Relaxed structures: I4/mmm Ba2ZnN2(110) on I-42d CuGaSe2(101)

1 cell of Ba2ZnN2(110) on 1 of CuGaSe2(101), with [1-10] along [010]; the film is strained by −4.2% and −4.6% in the plane and +3.0% along its normal. The learned potential PET-MAD placed the film on the substrate, for up to three pairs of terminations. DFT then relaxed up to 6 Å on each side of the interface, with the rest of the substrate held and the rest of the film rigid, and the same atoms of each slab alone.

The interface (16 Ba, 10 Cu, 10 Ga, 16 N, 20 Se and 8 Zn atoms), relaxed in r2SCAN+rVV10:
80
Lattice="5.5943 0 0 2.7971 6.1885 0 0 0 60.48" pbc="T T F"
Se 3.815 1.667 6.611
Cu 5.514 0.382 7.301
Cu 5.272 2.949 7.896
Se 4.3 5.226 8.194
Ga 2.882 1.01 8.702
Se 1.42 2.841 9.447
Ga 2.802 4.752 10.044
Se 4.192 0.419 10.682
Cu 5.589 2.265 11.286
Se 4.217 4.126 11.909
Cu 5.594 5.989 12.533
Se 1.399 1.654 13.138
Ga 2.797 3.527 13.781
Se 6.971 5.39 14.404
Ga 5.594 1.065 15.028
Se 4.196 2.938 15.671
Cu 5.594 4.791 16.276
Se 1.42 0.466 16.9
Cu 2.797 2.329 17.523
Se 6.993 4.183 18.128
Ga 2.797 6.055 18.771
Se 4.174 1.73 19.395
Ga 5.594 3.593 20.018
Se 4.196 5.466 20.662
Cu 2.797 1.131 21.266
Se 1.42 2.994 21.89
Cu 2.797 4.858 22.514
Se 4.196 0.523 23.118
Ga 5.594 2.396 23.761
Se 4.174 4.259 24.385
Ga 5.594 6.122 25.009
Se 1.391 1.791 25.659
Cu 2.777 3.648 26.25
Se 7.029 5.541 26.854
Cu 5.667 1.171 27.576
Se 4.199 2.998 28.077
Ga 5.522 4.929 28.639
Se 1.431 0.589 29.482
Ga 2.972 2.417 30.09
Se 7.025 4.322 30.372
N 3.486 2.278 31.913
Ba 6.103 1.97 32.49
Zn 3.384 4.043 32.504
Ba 6.103 5.98 32.853
N 3.393 5.615 33.364
N 6.142 2.65 35.291
Zn 6.144 4.413 35.661
Ba 3.346 2.556 35.754
N 3.355 0.019 35.898
Ba 0.548 0.111 35.851
Ba 3.351 0.094 38.801
Ba 6.146 2.482 38.8
N 3.349 2.595 38.8
Zn 3.35 4.383 38.803
N 3.352 6.17 38.803
Ba 0.554 0.094 41.82
Ba 3.349 2.482 41.819
N 6.146 2.595 41.82
Zn 6.147 4.383 41.822
N 6.149 6.17 41.823
Ba 3.351 0.094 44.84
Ba 6.146 2.482 44.839
N 3.349 2.595 44.839
Zn 3.35 4.383 44.842
N 3.352 6.17 44.842
Ba 0.554 0.094 47.859
Ba 3.349 2.482 47.858
N 6.146 2.595 47.858
Zn 6.147 4.383 47.861
N 6.149 6.17 47.861
Ba 3.348 0.076 50.854
Ba 6.144 2.504 50.851
N 3.344 2.592 50.948
Zn 3.345 4.383 50.933
N 3.344 6.174 50.949
N 6.14 2.589 53.679
N 6.141 6.168 53.688
Zn 6.143 4.38 53.783
Ba 0.553 0.137 53.873
Ba 3.351 2.441 53.874

The strained slab of I4/mmm Ba2ZnN2(110) alone (16 Ba, 16 N and 8 Zn atoms), relaxed in r2SCAN+rVV10:
40
Lattice="5.5943 0 0 2.7971 6.1885 0 0 0 34.56" pbc="T T F"
Ba 6.141 2.353 6.731
Ba 3.344 0.018 6.788
Zn 3.345 4.274 6.83
N 3.346 2.479 6.909
N 3.347 6.061 6.973
N 6.142 2.56 9.571
Ba 3.346 2.481 9.74
Zn 6.143 4.346 9.685
N 6.143 6.134 9.744
Ba 0.55 0.038 9.78
N 0.554 0.008 12.777
Ba 3.351 0.121 12.775
Ba 6.146 2.509 12.774
N 3.348 2.622 12.774
Zn 3.349 4.409 12.777
N 3.351 0.008 15.796
Ba 0.553 0.121 15.794
Ba 3.349 2.509 15.793
N 6.145 2.622 15.794
Zn 6.147 4.409 15.796
N 0.554 0.008 18.816
Ba 3.351 0.121 18.813
Ba 6.146 2.509 18.812
N 3.348 2.622 18.813
Zn 3.349 4.409 18.816
N 3.351 0.008 21.835
Ba 0.553 0.121 21.833
Ba 3.349 2.509 21.831
N 6.145 2.622 21.832
Zn 6.147 4.409 21.835
Ba 3.348 0.102 24.828
Ba 6.144 2.531 24.825
N 0.546 0.012 24.923
N 3.343 2.619 24.922
Zn 3.345 4.41 24.907
N 3.344 0.007 27.662
N 6.139 2.615 27.653
Ba 0.553 0.163 27.847
Ba 3.351 2.468 27.848
Zn 6.143 4.407 27.757

The interface (16 Ba, 10 Cu, 10 Ga, 16 N, 20 Se and 8 Zn atoms), relaxed in r2SCAN+rVV10:
80
Lattice="5.5943 0 0 2.7971 6.1885 0 0 0 60.48" pbc="T T F"
Se 4.212 5.305 6.521
Se 6.908 2.914 7.532
Ga 2.404 0.838 7.709
Ga 2.785 4.657 8.306
Se 4.281 0.423 9.085
Cu 5.707 2.336 9.525
Se 4.198 4.105 10.222
Cu 5.562 5.978 10.838
Se 1.393 1.666 11.456
Ga 2.797 3.527 12.097
Se 6.971 5.39 12.721
Ga 5.594 1.065 13.345
Se 4.196 2.938 13.988
Cu 5.594 4.791 14.593
Se 1.42 0.466 15.216
Cu 2.797 2.329 15.84
Se 6.993 4.183 16.445
Ga 2.797 6.055 17.088
Se 4.174 1.73 17.711
Ga 5.594 3.593 18.335
Se 4.196 5.466 18.978
Cu 2.797 1.131 19.583
Se 1.42 2.994 20.206
Cu 2.797 4.858 20.83
Se 4.196 0.523 21.435
Ga 5.594 2.396 22.078
Se 4.174 4.259 22.702
Ga 5.594 6.122 23.325
Se 1.399 1.806 23.968
Cu 2.797 3.66 24.573
Se 7.014 5.523 25.197
Cu 5.606 1.185 25.829
Se 4.208 3.054 26.386
Ga 5.591 4.908 27.062
Se 1.435 0.622 27.672
Ga 2.879 2.478 28.323
Se 7.008 4.33 28.967
Cu 5.29 0.211 29.153
Se 4.165 1.944 30.217
Cu 5.961 3.543 30.901
N 6.021 3.724 32.794
Ba 3.206 3.897 32.783
Ba 3.234 0.086 32.867
Zn 6.042 1.908 32.957
N 0.476 0.163 33.276
N 3.225 3.522 35.567
Zn 3.236 1.752 35.814
Ba 6.028 3.658 35.813
Ba 3.239 6.069 35.954
N 6.046 6.156 35.989
Zn 6.037 1.741 38.91
N 6.039 3.528 38.91
Ba 3.241 3.642 38.908
Ba 6.036 6.029 38.907
N 3.239 6.142 38.907
Zn 3.24 1.741 41.929
N 3.242 3.528 41.929
Ba 6.038 3.642 41.927
Ba 3.239 6.029 41.926
N 6.036 6.142 41.926
Zn 6.037 1.741 44.948
N 6.039 3.528 44.948
Ba 3.241 3.642 44.946
Ba 6.036 6.029 44.945
N 3.239 6.142 44.946
Zn 3.24 1.741 47.968
N 3.242 3.528 47.968
Ba 6.038 3.642 47.966
Ba 3.239 6.029 47.964
N 6.036 6.142 47.965
Zn 6.033 1.742 51.039
Ba 3.238 3.623 50.961
Ba 6.034 6.051 50.958
N 6.031 3.532 51.056
N 3.234 6.139 51.055
N 3.234 3.527 53.795
N 6.03 6.136 53.786
Zn 3.236 1.739 53.89
Ba 6.038 3.684 53.979
Ba 3.241 5.989 53.981
